Relaxed structures: R-3m RbDyO2(0001) on 6H SiC(0001)B

6 cells of RbDyO2(0001) on 8 of SiC(0001)B, with [1-100] along [11-20]; the film is strained by +2.4% and +2.4% in the plane and −1.3% along its normal. The learned potential PET-MAD placed the film on the substrate, for up to three pairs of terminations. DFT then relaxed up to 6 Å on each side of the interface, with the rest of the substrate held and the rest of the film rigid, and the same atoms of each slab alone.

The interface (72 C, 18 Dy, 36 O, 18 Rb and 72 Si atoms), relaxed in r2SCAN+rVV10:
216
Lattice="6.1485 0 0 0 10.6495 0 0 0 56" pbc="T T F"
Si 0.003 1.832 6.848
Si 1.49 4.412 6.849
Si 4.657 4.412 6.847
Si 3.077 7.157 6.848
Si 1.583 9.737 6.847
Si 4.564 9.737 6.849
C 6.148 0.001 7.071
C 1.524 2.672 7.099
C 4.631 2.674 7.102
C 3.073 5.326 7.071
C 6.148 5.307 7.1
C 1.556 7.999 7.102
C 4.599 7.997 7.099
C 3.073 10.631 7.1
Si 3.074 0.032 8.963
Si 1.565 2.648 8.962
Si 4.585 2.648 8.963
Si -0.001 5.357 8.963
Si 1.511 7.972 8.963
Si 4.639 7.972 8.962
Si 0 0.001 9.074
Si 3.074 5.326 9.074
C 0 1.78 9.609
C 3.074 1.776 9.628
C 1.532 4.436 9.608
C 4.616 4.436 9.609
C 0 7.101 9.628
C 3.074 7.105 9.609
C 1.541 9.76 9.609
C 4.606 9.761 9.608
Si 0 1.775 11.509
Si 3.074 1.775 11.509
Si 1.537 4.437 11.509
Si 4.611 4.437 11.509
Si 0 7.1 11.509
Si 3.074 7.1 11.509
Si 1.537 9.762 11.509
Si 4.611 9.762 11.509
C 1.537 0.887 12.135
C 4.611 0.887 12.135
C 0 3.55 12.135
C 3.074 3.55 12.135
C 1.537 6.212 12.135
C 4.611 6.212 12.135
C 0 8.875 12.135
C 3.074 8.875 12.135
Si 1.537 0.887 14.021
Si 4.611 0.887 14.021
Si 0 3.55 14.021
Si 3.074 3.55 14.021
Si 1.537 6.212 14.021
Si 4.611 6.212 14.021
Si 0 8.875 14.021
Si 3.074 8.875 14.021
C 0 0 14.645
C 3.074 0 14.645
C 1.537 2.662 14.645
C 4.611 2.662 14.645
C 0 5.325 14.645
C 3.074 5.325 14.645
C 1.537 7.987 14.645
C 4.611 7.987 14.645
Si 0 0 16.536
Si 3.074 0 16.536
Si 1.537 2.662 16.536
Si 4.611 2.662 16.536
Si 0 5.325 16.536
Si 3.074 5.325 16.536
Si 1.537 7.987 16.536
Si 4.611 7.987 16.536
C 1.537 0.887 17.167
C 4.611 0.887 17.167
C 0 3.55 17.167
C 3.074 3.55 17.167
C 1.537 6.212 17.167
C 4.611 6.212 17.167
C 0 8.875 17.167
C 3.074 8.875 17.167
Si 1.537 0.887 19.052
Si 4.611 0.887 19.052
Si 0 3.55 19.052
Si 3.074 3.55 19.052
Si 1.537 6.212 19.052
Si 4.611 6.212 19.052
Si 0 8.875 19.052
Si 3.074 8.875 19.052
C 0 1.775 19.678
C 3.074 1.775 19.678
C 1.537 4.437 19.678
C 4.611 4.437 19.678
C 0 7.1 19.678
C 3.074 7.1 19.678
C 1.537 9.762 19.678
C 4.611 9.762 19.678
Si 0 1.775 21.564
Si 3.074 1.775 21.564
Si 1.537 4.437 21.564
Si 4.611 4.437 21.564
Si 0 7.1 21.564
Si 3.074 7.1 21.564
Si 1.537 9.762 21.564
Si 4.611 9.762 21.564
C 0 0 22.188
C 3.074 0 22.188
C 1.537 2.662 22.188
C 4.611 2.662 22.188
C 0 5.325 22.188
C 3.074 5.325 22.188
C 1.537 7.987 22.188
C 4.611 7.987 22.188
Si 3.072 -0.001 24.066
Si 6.146 0.014 24.096
Si 1.523 2.651 24.095
Si 4.621 2.651 24.095
Si 3.072 5.337 24.09
Si 6.146 5.326 24.065
Si 1.545 7.985 24.093
Si 4.599 7.986 24.093
C 3.072 1.765 24.673
C 1.526 4.442 24.67
C 4.617 4.442 24.671
C 6.146 7.091 24.676
C 1.541 9.767 24.673
C 4.602 9.767 24.674
C 6.146 1.776 24.832
C 3.071 7.098 24.822
Si 3.071 1.854 26.549
Si 1.625 4.38 26.536
Si 4.515 4.38 26.537
Si 6.145 7.214 26.545
Si 1.459 9.72 26.549
Si 4.682 9.721 26.549
Si 3.07 7.113 26.822
Si 6.143 1.762 26.866
C 1.622 0.834 27.248
C 3.07 3.542 27.152
C 6.145 3.654 27.244
C 1.447 6.16 27.247
C 4.692 6.162 27.245
C 6.146 8.883 27.164
C 3.071 8.975 27.241
C 4.515 0.832 27.252
Si 6.14 5.323 28.141
Si 3.062 0.005 28.268
Rb 5.975 9.709 30.212
Rb 2.865 3.454 30.256
Rb 2.932 7.323 30.283
O 3.926 5.585 32.196
O 0.938 7.425 32.21
O 3.993 9.118 32.209
O 0.884 0.257 32.338
O 3.948 2.052 32.31
O 0.95 3.809 32.281
Dy 5.019 3.826 33.24
Dy 4.97 0.298 33.317
Dy 1.904 2.02 33.325
Dy 1.924 5.586 33.309
Dy 5.033 7.358 33.271
Dy 1.936 9.157 33.322
O 6.019 5.607 34.41
O 2.97 7.368 34.432
O 6.016 9.116 34.445
O 2.958 0.254 34.476
O 6.006 2.056 34.456
O 2.957 3.844 34.453
Rb 0.901 0.269 36.505
Rb 3.975 2.044 36.505
Rb 0.901 3.819 36.505
Rb 3.975 5.594 36.505
Rb 0.901 7.369 36.505
Rb 3.975 9.144 36.505
O 5 0.269 38.585
O 1.926 2.044 38.585
O 5 3.819 38.585
O 1.926 5.594 38.585
O 5 7.369 38.585
O 1.926 9.144 38.585
Dy 2.951 0.269 39.7
Dy 6.025 2.044 39.7
Dy 2.951 3.819 39.7
Dy 6.025 5.594 39.7
Dy 2.951 7.369 39.7
Dy 6.025 9.144 39.7
O 0.901 0.269 40.816
O 3.975 2.044 40.816
O 0.901 3.819 40.816
O 3.975 5.594 40.816
O 0.901 7.369 40.816
O 3.975 9.143 40.816
Rb 5 0.269 42.895
Rb 1.925 2.044 42.895
Rb 5 3.819 42.895
Rb 1.925 5.594 42.895
Rb 5 7.369 42.895
Rb 1.925 9.144 42.895
O 2.916 0.266 44.933
O 2.916 3.815 44.933
O 2.916 7.365 44.933
O 6.06 2.041 44.984
O 6.06 5.591 44.984
O 6.06 9.141 44.984
Dy 3.987 2.041 46.031
Dy 3.987 5.591 46.031
Dy 3.987 9.141 46.031
Dy 0.88 0.265 46.164
Dy 0.88 3.814 46.164
Dy 0.88 7.364 46.164
O 4.944 0.266 47.128
O 4.944 3.816 47.128
O 4.944 7.366 47.128
O 2.001 2.042 47.244
O 2.001 5.592 47.244
O 2.001 9.142 47.244
Rb 3.081 0.269 49.059
Rb 3.081 3.819 49.059
Rb 3.081 7.369 49.059

The strained slab of R-3m RbDyO2(0001) alone (18 Dy, 36 O and 18 Rb atoms), relaxed in r2SCAN+rVV10:
72
Lattice="6.1485 0 0 0 10.6495 0 0 0 32" pbc="T T F"
Rb 4.141 0.637 6.723
Rb 4.141 4.391 6.723
Rb 0.353 7.833 6.679
O 5.191 2.517 8.461
O 5.268 6.089 8.508
O 5.268 9.593 8.508
O 2.253 0.722 8.569
O 2.253 4.312 8.569
O 2.133 7.842 8.614
Dy 0.174 0.743 9.571
Dy 0.174 4.292 9.572
Dy 3.201 6.09 9.629
Dy 3.201 9.594 9.63
Dy 3.216 2.517 9.68
Dy 0.126 7.843 9.773
O 1.143 2.517 10.713
O 4.275 0.735 10.75
O 4.275 4.3 10.75
O 1.151 6.051 10.774
O 4.234 7.842 10.797
O 1.151 9.633 10.775
Rb 2.193 0.743 12.842
Rb 5.268 2.518 12.842
Rb 2.193 4.293 12.842
Rb 5.268 6.068 12.842
Rb 2.193 7.843 12.842
Rb 5.268 9.618 12.842
O 0.144 0.743 14.922
O 3.218 2.518 14.922
O 0.144 4.293 14.922
O 3.218 6.068 14.922
O 0.144 7.843 14.922
O 3.218 9.617 14.922
Dy 4.243 0.743 16.038
Dy 1.169 2.518 16.038
Dy 4.243 4.293 16.038
Dy 1.169 6.068 16.038
Dy 4.243 7.843 16.038
Dy 1.169 9.618 16.038
O 2.193 0.743 17.153
O 5.268 2.518 17.153
O 2.193 4.293 17.153
O 5.268 6.067 17.153
O 2.193 7.842 17.153
O 5.268 9.617 17.153
Rb 0.144 0.743 19.233
Rb 3.218 2.518 19.233
Rb 0.144 4.293 19.233
Rb 3.218 6.068 19.233
Rb 0.144 7.843 19.233
Rb 3.218 9.618 19.233
O 4.209 0.739 21.271
O 1.204 2.515 21.321
O 4.209 4.289 21.271
O 1.204 6.065 21.321
O 4.209 7.839 21.271
O 1.204 9.615 21.321
Dy 5.28 2.515 22.368
Dy 5.28 6.065 22.368
Dy 5.28 9.615 22.368
Dy 2.172 0.738 22.501
Dy 2.172 4.288 22.501
Dy 2.172 7.838 22.501
O 0.088 0.74 23.465
O 0.088 4.29 23.465
O 0.088 7.84 23.465
O 3.294 2.516 23.581
O 3.294 6.066 23.581
O 3.294 9.615 23.581
Rb 4.374 0.743 25.396
Rb 4.374 4.293 25.396
Rb 4.374 7.842 25.396

The interface (72 C, 18 Dy, 36 O, 18 Rb and 72 Si atoms), relaxed in r2SCAN+rVV10:
216
Lattice="6.1485 0 0 0 10.6495 0 0 0 57.6" pbc="T T F"
C 4.612 4.437 7.234
C 1.537 9.762 7.234
Si 4.612 0.888 7.873
Si 1.537 6.212 7.873
Si 1.535 0.819 8.122
Si 3.133 3.585 8.124
Si 6.09 3.586 8.125
Si 4.61 6.144 8.122
Si 0.059 8.91 8.124
Si 3.015 8.91 8.125
C 3.088 1.767 8.579
C 6.134 1.767 8.583
C 1.537 4.454 8.582
C 0.013 7.091 8.579
C 3.06 7.092 8.583
C 4.611 9.778 8.582
C 4.611 4.438 8.94
C 1.537 9.762 8.94
Si 3.079 1.77 10.553
Si 6.141 1.772 10.555
Si 1.537 4.445 10.553
Si 0.005 7.095 10.553
Si 3.067 7.096 10.555
Si 4.612 9.77 10.553
Si 4.611 4.436 10.722
Si 1.537 9.761 10.722
C 3.091 0.009 11.205
C 6.13 0.011 11.206
C 4.609 2.641 11.207
C 1.536 2.662 11.156
C 0.017 5.334 11.205
C 3.056 5.335 11.206
C 1.535 7.965 11.207
C 4.611 7.987 11.156
Si 0 0 13.099
Si 3.074 0 13.099
Si 1.537 2.662 13.099
Si 4.611 2.662 13.099
Si 0 5.325 13.099
Si 3.074 5.325 13.099
Si 1.537 7.987 13.099
Si 4.611 7.987 13.099
C 0 1.775 13.73
C 3.074 1.775 13.73
C 1.537 4.437 13.73
C 4.611 4.437 13.73
C 0 7.1 13.73
C 3.074 7.1 13.73
C 1.537 9.762 13.73
C 4.611 9.762 13.73
Si 0 1.775 15.615
Si 3.074 1.775 15.615
Si 1.537 4.437 15.615
Si 4.611 4.437 15.615
Si 0 7.1 15.615
Si 3.074 7.1 15.615
Si 1.537 9.762 15.615
Si 4.611 9.762 15.615
C 1.537 0.887 16.241
C 4.611 0.887 16.241
C 0 3.55 16.241
C 3.074 3.55 16.241
C 1.537 6.212 16.241
C 4.611 6.212 16.241
C 0 8.875 16.241
C 3.074 8.875 16.241
Si 1.537 0.887 18.127
Si 4.611 0.887 18.127
Si 0 3.55 18.127
Si 3.074 3.55 18.127
Si 1.537 6.212 18.127
Si 4.611 6.212 18.127
Si 0 8.875 18.127
Si 3.074 8.875 18.127
C 0 0 18.751
C 3.074 0 18.751
C 1.537 2.662 18.751
C 4.611 2.662 18.751
C 0 5.325 18.751
C 3.074 5.325 18.751
C 1.537 7.987 18.751
C 4.611 7.987 18.751
Si 0 0 20.642
Si 3.074 0 20.642
Si 1.537 2.662 20.642
Si 4.611 2.662 20.642
Si 0 5.325 20.642
Si 3.074 5.325 20.642
Si 1.537 7.987 20.642
Si 4.611 7.987 20.642
C 1.537 0.887 21.273
C 4.611 0.887 21.273
C 0 3.55 21.273
C 3.074 3.55 21.273
C 1.537 6.212 21.273
C 4.611 6.212 21.273
C 0 8.875 21.273
C 3.074 8.875 21.273
Si 1.537 0.887 23.158
Si 4.611 0.887 23.158
Si 0 3.55 23.158
Si 3.074 3.55 23.158
Si 1.537 6.212 23.158
Si 4.611 6.212 23.158
Si 0 8.875 23.158
Si 3.074 8.875 23.158
C 0.005 1.772 23.772
C 3.07 1.77 23.774
C 1.538 4.437 23.775
C 4.611 4.442 23.77
C 3.078 7.098 23.775
C 6.145 7.099 23.774
C 1.538 9.767 23.779
C 4.611 9.762 23.785
Si 3.088 1.788 25.674
Si 6.137 1.792 25.67
Si 1.539 4.434 25.674
Si 4.613 4.423 25.668
Si 0.022 7.102 25.673
Si 3.056 7.099 25.675
Si 1.54 9.736 25.679
Si 4.613 9.761 25.686
C 4.612 2.664 26.243
C 1.539 2.672 26.288
C 0.012 5.316 26.279
C 3.066 5.314 26.284
C 1.54 7.982 26.263
C 4.613 7.995 26.287
C 3.087 10.643 26.299
C 6.139 10.646 26.287
Si 4.613 7.657 28.143
Si 0.248 0.169 28.152
Si 2.829 0.163 28.179
Si 1.539 2.532 28.214
Si 4.614 2.676 28.156
Si 3.226 5.391 28.195
Si 6.003 5.393 28.184
Si 1.538 7.977 28.199
C 3.112 1.822 28.762
C 6.115 1.817 28.76
C 4.618 4.396 28.771
C 0.036 7.097 28.775
C 3.042 7.098 28.771
C 1.527 9.728 28.765
Rb 4.81 6.08 31.533
Rb 5.187 9.604 31.517
Rb 4.873 2.542 31.561
O 6.043 0.732 33.566
O 6.027 4.29 33.577
O 6.04 7.846 33.566
O 3.085 2.519 33.687
O 3.083 6.058 33.687
O 3.107 9.611 33.653
Dy 0.992 2.513 34.562
Dy 0.989 6.064 34.556
Dy 1.012 9.613 34.576
Dy 4.059 0.733 34.688
Dy 4.052 4.289 34.713
Dy 4.058 7.843 34.691
O 1.977 0.732 35.762
O 5.114 2.508 35.824
O 1.966 4.287 35.769
O 5.114 6.067 35.824
O 1.976 7.845 35.763
O 5.116 9.613 35.82
Rb 6.112 0.737 37.845
Rb 3.037 2.512 37.845
Rb 6.112 4.287 37.845
Rb 3.037 6.062 37.845
Rb 6.112 7.837 37.845
Rb 3.037 9.612 37.845
O 4.063 0.737 39.925
O 0.988 2.512 39.925
O 4.063 4.287 39.925
O 0.988 6.062 39.925
O 4.063 7.837 39.925
O 0.988 9.611 39.925
Dy 2.013 0.737 41.041
Dy 5.087 2.512 41.041
Dy 2.013 4.287 41.041
Dy 5.087 6.062 41.041
Dy 2.013 7.837 41.041
Dy 5.087 9.612 41.041
O 6.112 0.737 42.156
O 3.038 2.511 42.156
O 6.112 4.286 42.156
O 3.038 6.061 42.156
O 6.112 7.836 42.156
O 3.038 9.611 42.156
Rb 4.062 0.737 44.236
Rb 0.988 2.512 44.236
Rb 4.062 4.287 44.236
Rb 0.988 6.062 44.236
Rb 4.062 7.837 44.236
Rb 0.988 9.612 44.236
O 2.048 0.734 46.324
O 5.053 2.508 46.274
O 2.048 4.284 46.324
O 5.053 6.058 46.274
O 2.048 7.834 46.324
O 5.053 9.608 46.274
Dy 6.124 0.734 47.371
Dy 6.124 4.284 47.371
Dy 6.124 7.834 47.371
Dy 3.016 2.507 47.504
Dy 3.016 6.057 47.504
Dy 3.016 9.607 47.504
O 0.932 2.509 48.468
O 0.932 6.059 48.468
O 0.932 9.608 48.468
O 4.138 0.735 48.584
O 4.138 4.285 48.584
O 4.138 7.834 48.584
Rb 5.218 2.511 50.399
Rb 5.218 6.061 50.399
Rb 5.218 9.611 50.399

The interface (72 C, 18 Dy, 36 O, 18 Rb and 72 Si atoms), relaxed in r2SCAN+rVV10:
216
Lattice="6.1485 0 0 0 10.6495 0 0 0 56" pbc="T T F"
Si 1.538 0.93 6.877
Si 0.037 3.525 6.877
Si 3.036 3.524 6.877
Si 4.613 6.254 6.877
Si 3.112 8.85 6.877
Si 6.11 8.849 6.877
C 4.61 4.434 7.124
C 1.536 9.758 7.124
C 0.026 1.786 7.163
C 3.053 1.784 7.159
C 1.537 4.404 7.161
C 3.1 7.111 7.163
C 6.127 7.109 7.159
C 4.611 9.728 7.161
Si 3.081 1.769 9.043
Si 6.143 1.771 9.045
Si 1.538 4.443 9.043
Si 0.007 7.094 9.043
Si 3.068 7.096 9.045
Si 4.612 9.768 9.043
Si 4.611 4.436 9.135
Si 1.537 9.761 9.135
C 3.078 0 9.677
C 6.144 0.002 9.678
C 1.538 2.662 9.696
C 4.61 2.658 9.677
C 0.003 5.325 9.677
C 3.07 5.327 9.678
C 1.536 7.982 9.677
C 4.612 7.986 9.696
Si 0 0 11.582
Si 3.074 0 11.582
Si 1.537 2.662 11.582
Si 4.611 2.662 11.582
Si 0 5.325 11.582
Si 3.074 5.325 11.582
Si 1.537 7.987 11.582
Si 4.611 7.987 11.582
C 0 1.775 12.213
C 3.074 1.775 12.213
C 1.537 4.437 12.213
C 4.611 4.437 12.213
C 0 7.1 12.213
C 3.074 7.1 12.213
C 1.537 9.762 12.213
C 4.611 9.762 12.213
Si 0 1.775 14.098
Si 3.074 1.775 14.098
Si 1.537 4.437 14.098
Si 4.611 4.437 14.098
Si 0 7.1 14.098
Si 3.074 7.1 14.098
Si 1.537 9.762 14.098
Si 4.611 9.762 14.098
C 1.537 0.887 14.724
C 4.611 0.887 14.724
C 0 3.55 14.724
C 3.074 3.55 14.724
C 1.537 6.212 14.724
C 4.611 6.212 14.724
C 0 8.875 14.724
C 3.074 8.875 14.724
Si 1.537 0.887 16.61
Si 4.611 0.887 16.61
Si 0 3.55 16.61
Si 3.074 3.55 16.61
Si 1.537 6.212 16.61
Si 4.611 6.212 16.61
Si 0 8.875 16.61
Si 3.074 8.875 16.61
C 0 0 17.234
C 3.074 0 17.234
C 1.537 2.662 17.234
C 4.611 2.662 17.234
C 0 5.325 17.234
C 3.074 5.325 17.234
C 1.537 7.987 17.234
C 4.611 7.987 17.234
Si 0 0 19.125
Si 3.074 0 19.125
Si 1.537 2.662 19.125
Si 4.611 2.662 19.125
Si 0 5.325 19.125
Si 3.074 5.325 19.125
Si 1.537 7.987 19.125
Si 4.611 7.987 19.125
C 1.537 0.887 19.756
C 4.611 0.887 19.756
C 0 3.55 19.756
C 3.074 3.55 19.756
C 1.537 6.212 19.756
C 4.611 6.212 19.756
C 0 8.875 19.756
C 3.074 8.875 19.756
Si 1.537 0.887 21.641
Si 4.611 0.887 21.641
Si 0 3.55 21.641
Si 3.074 3.55 21.641
Si 1.537 6.212 21.641
Si 4.611 6.212 21.641
Si 0 8.875 21.641
Si 3.074 8.875 21.641
C 0 1.775 22.267
C 3.074 1.775 22.267
C 1.537 4.437 22.267
C 4.611 4.437 22.267
C 0 7.1 22.267
C 3.074 7.1 22.267
C 1.537 9.762 22.267
C 4.611 9.762 22.267
Si 3.08 1.762 24.138
Si 0.006 7.092 24.136
Si 0.007 1.752 24.17
Si 1.551 4.432 24.167
Si 4.61 4.432 24.167
Si 3.08 7.084 24.167
Si 1.533 9.759 24.171
Si 4.626 9.759 24.171
C 1.54 2.654 24.736
C 4.623 2.654 24.732
C 0.007 5.309 24.733
C 1.546 7.979 24.732
C 4.614 7.98 24.733
C 3.08 10.634 24.739
C 3.081 5.314 24.884
C 0.007 10.64 24.895
Si 3.084 0.066 26.622
Si 1.644 2.586 26.611
Si 4.536 2.59 26.605
Si 0.013 5.413 26.609
Si 1.468 7.923 26.609
Si 4.7 7.925 26.611
Si 3.086 5.315 26.883
Si 0.013 10.621 26.923
C 3.091 1.752 27.242
C 0.01 7.085 27.234
C 0.012 1.857 27.312
C 1.466 4.367 27.308
C 4.717 4.365 27.301
C 3.085 7.178 27.303
C 1.638 9.684 27.317
C 4.532 9.687 27.323
Si 0.028 3.525 28.238
Si 3.079 8.833 28.324
Rb 0.072 8.114 30.225
Rb 3.936 1.006 30.265
Rb 3.574 4.977 30.287
O 4.981 2.754 32.184
O 5.046 9.816 32.245
O 2.028 0.949 32.289
O 2.001 4.525 32.337
O 5.02 6.304 32.272
O 1.93 8.028 32.312
Dy 6.106 0.944 33.245
Dy 6.07 4.51 33.235
Dy 2.978 2.731 33.346
Dy 2.993 9.814 33.275
Dy 2.981 6.303 33.371
Dy 6.04 8.052 33.411
O 4.052 0.954 34.438
O 0.92 2.719 34.421
O 4.042 4.499 34.47
O 0.927 6.281 34.485
O 4.015 8.061 34.499
O 0.938 9.843 34.452
Rb 1.971 0.953 36.522
Rb 5.045 2.728 36.522
Rb 1.971 4.503 36.522
Rb 5.045 6.278 36.522
Rb 1.971 8.053 36.522
Rb 5.045 9.828 36.522
O 6.07 0.953 38.602
O 2.996 2.728 38.602
O 6.07 4.503 38.602
O 2.996 6.278 38.602
O 6.07 8.053 38.602
O 2.996 9.827 38.602
Dy 4.021 0.953 39.717
Dy 0.946 2.728 39.717
Dy 4.021 4.503 39.717
Dy 0.946 6.278 39.717
Dy 4.021 8.053 39.717
Dy 0.946 9.828 39.717
O 1.971 0.953 40.832
O 5.045 2.727 40.832
O 1.971 4.502 40.832
O 5.045 6.277 40.832
O 1.971 8.052 40.832
O 5.045 9.827 40.832
Rb 6.07 0.953 42.912
Rb 2.995 2.728 42.912
Rb 6.07 4.503 42.912
Rb 2.995 6.278 42.912
Rb 6.07 8.053 42.912
Rb 2.995 9.828 42.912
O 3.986 0.949 44.95
O 3.986 4.499 44.95
O 3.986 8.049 44.95
O 0.982 2.725 45
O 0.982 6.275 45
O 0.982 9.825 45
Dy 5.057 2.725 46.047
Dy 5.057 6.275 46.047
Dy 5.057 9.825 46.047
Dy 1.95 0.948 46.18
Dy 1.95 4.498 46.18
Dy 1.95 8.048 46.18
O 6.014 0.95 47.145
O 6.014 4.5 47.145
O 6.014 8.049 47.145
O 3.071 2.726 47.26
O 3.071 6.276 47.26
O 3.071 9.825 47.26
Rb 4.151 0.953 49.075
Rb 4.151 4.502 49.075
Rb 4.151 8.052 49.075
